Relaxed crystal structures

Ba2ZrSe2S2 (I4/mmm), relaxed in r2SCAN+rVV10:
{"group": "I4/mmm", "cell": {"a": 4.973, "c": 16.377}, "sites": [["Ba", "4e", 0, 0, 0.3614], ["Zr", "2a", 0, 0, 0], ["Se", "4e", 0, 0, 0.1654], ["S", "4c", 0, 0.5, 0]]}

Na4OBr2 (I4/mmm), relaxed in r2SCAN+rVV10:
{"group": "I4/mmm", "cell": {"a": 4.455, "c": 14.754}, "sites": [["Na", "4c", 0, 0.5, 0], ["Na", "4e", 0, 0, 0.1528], ["O", "2a", 0, 0, 0], ["Br", "4e", 0, 0, 0.3495]]}
